Relaxed point defects in Ca2MgAs2 (Cmc21)

Each is one defect in a periodic cell, named by the atoms that it adds and removes. Nearby atoms may have rearranged, and its site needn't be the most stable one. Unless it was free, the lattice is the bulk crystal's, which may come from another functional.

One As vacancy (As19Ca20Mg10, charge -3), relaxed in r2SCAN+rVV10:
49
Lattice="2.1424 -8.0995 7.1984 -2.1424 -8.0995 -7.1984 8.5697 0 -7.1984" pbc="T T T"
Ca 6.408 -8.632 -10.803
Mg 4.566 -6.359 -9.67
As 4.295 -9.116 -8.673
Ca 6.443 -11.333 -8.398
Ca 6.4 -7.305 -7.31
Ca 8.556 -15.682 -7.211
Ca 2.202 -7.531 -7.22
Mg 0.02 -9.676 -6.052
Mg 4.333 -9.681 -6.07
Mg 8.519 -9.676 -6.128
Mg 6.421 -1.703 -6.075
As 6.439 -11.004 -5.36
As 2.168 -10.938 -5.363
As 8.623 -2.864 -5.282
As 6.422 -15.253 -5.166
As 0.02 -7.102 -5.184
As 4.222 -2.826 -5.224
As 4.304 -7.114 -5.069
As 8.578 -7.115 -5.07
Ca 4.303 -12.979 -4.775
Ca 6.414 -4.846 -4.845
Ca 8.607 -12.982 -4.749
Ca 2.075 -4.847 -4.709
Ca 6.438 -8.688 -3.581
Ca 2.087 -8.558 -3.575
Ca 4.343 -0.451 -3.561
Mg 8.599 -6.523 -2.46
Mg -0.29 -6.326 -2.48
Mg 2.107 -14.624 -2.447
Mg 4.311 -6.517 -2.442
As 4.292 -13.388 -1.85
As 2.152 -5.287 -1.798
As 6.458 -5.256 -1.773
As -0.004 -13.321 -1.745
As 8.572 -9.192 -1.496
As -0.029 -9.08 -1.505
As 4.304 -9.137 -1.491
As 2.12 -1.047 -1.506
Ca 2.169 -11.349 -1.246
Ca 4.29 -3.267 -1.215
Ca 6.48 -11.485 -1.026
Ca -0.038 -3.383 -1.041
Ca 6.436 -7.577 -0.006
Ca 2.098 -7.54 -0.022
Mg 4.273 -9.674 1.157
As 2.112 -10.959 1.738
As 4.256 -7.091 2.104
Ca 2.168 -4.837 2.465
Ca 2.124 -8.754 3.606

One As vacancy (As19Ca20Mg10, charge -1), relaxed in r2SCAN+rVV10:
49
Lattice="2.1424 -8.0995 7.1984 -2.1424 -8.0995 -7.1984 8.5697 0 -7.1984" pbc="T T T"
Ca 6.383 -8.673 -10.786
Mg 4.412 -6.471 -9.704
As 4.26 -9.159 -8.662
Ca 6.436 -11.36 -8.35
Ca 6.383 -7.453 -7.257
Ca 8.568 -15.681 -7.197
Ca 2.168 -7.52 -7.198
Mg 8.542 -9.662 -6.095
Mg 6.43 -1.656 -6.108
Mg 0.022 -9.671 -6.007
Mg 4.293 -9.682 -6.026
As 4.271 -2.903 -5.423
As 8.592 -2.875 -5.364
As 6.436 -10.979 -5.339
As 2.151 -10.939 -5.273
As 6.419 -15.267 -5.146
As -0.041 -7.076 -5.085
As 4.3 -7.071 -5.099
As 8.565 -7.088 -5.079
Ca 4.303 -12.987 -4.776
Ca 8.592 -12.96 -4.789
Ca 2.087 -4.825 -4.727
Ca 6.447 -4.832 -4.694
Ca 6.439 -8.652 -3.595
Ca 4.319 -0.591 -3.601
Ca 2.081 -8.525 -3.546
Mg 2.153 -14.631 -2.463
Mg 4.322 -6.504 -2.449
Mg 8.598 -6.545 -2.448
Mg -0.237 -6.285 -2.398
As 0.014 -13.359 -1.761
As 4.302 -13.357 -1.814
As 2.184 -5.264 -1.794
As 6.468 -5.264 -1.736
As 8.582 -9.195 -1.527
As 4.297 -9.116 -1.524
As -0.052 -9.036 -1.496
As 2.168 -1.022 -1.476
Ca 2.149 -11.336 -1.281
Ca 6.414 -11.393 -1.226
Ca 0.116 -3.261 -1.144
Ca 4.303 -3.298 -1.086
Ca 6.431 -7.586 0.005
Ca 2.109 -7.532 -0.019
Mg 4.279 -9.702 1.1
As 2.116 -10.949 1.734
As 4.283 -7.121 2.096
Ca 2.151 -4.852 2.449
Ca 2.156 -8.705 3.583

One Ca vacancy (As20Ca19Mg10, charge -2), relaxed in r2SCAN+rVV10:
49
Lattice="2.1424 -8.0995 7.1984 -2.1424 -8.0995 -7.1984 8.5697 0 -7.1984" pbc="T T T"
Ca 6.432 -8.557 -10.86
Mg 4.307 -6.462 -9.703
As 6.435 -5.268 -8.871
As 4.3 -9.105 -8.721
Ca 6.395 -11.311 -8.531
Ca 2.168 -7.616 -7.202
Ca 6.452 -7.604 -7.195
Mg -0.139 -9.576 -6.155
Mg 4.297 -9.747 -6.093
Mg 8.581 -9.739 -6.083
Mg 6.563 -1.476 -6.135
Ca 8.558 -13.314 -5.733
As 6.435 -11.032 -5.461
As 2.094 -10.931 -5.412
As 4.326 -2.835 -5.409
As 8.573 -2.895 -5.281
As 6.35 -15.199 -5.092
As 0.07 -7.099 -5.109
As 4.317 -7.138 -5.107
As 8.599 -7.15 -5.044
Ca 4.239 -12.974 -4.765
Ca 2.164 -4.858 -4.811
Ca 6.448 -4.877 -4.824
Ca 6.452 -8.719 -3.601
Ca 2.114 -8.636 -3.624
Ca 4.287 -0.555 -3.594
Mg -0.024 -6.454 -2.524
Mg 4.298 -6.541 -2.482
Mg 2.043 -14.722 -2.274
Mg 8.655 -6.624 -2.28
As 4.26 -13.379 -1.767
As 2.159 -5.253 -1.808
As 6.448 -5.291 -1.788
As -0.002 -13.278 -1.684
As 2.187 -1.125 -1.565
As 8.52 -9.214 -1.543
As 0.006 -9.081 -1.521
As 4.262 -9.11 -1.511
Ca 2.17 -11.327 -1.267
Ca 6.455 -11.387 -1.161
Ca 4.284 -3.274 -1.195
Ca -0.015 -3.29 -1.107
Ca 6.405 -7.608 0.015
Ca 2.125 -7.535 0.015
Mg 4.269 -9.724 1.131
As 2.128 -11.043 1.742
As 4.239 -7.125 2.145
Ca 2.146 -4.847 2.522
Ca 2.13 -8.777 3.638
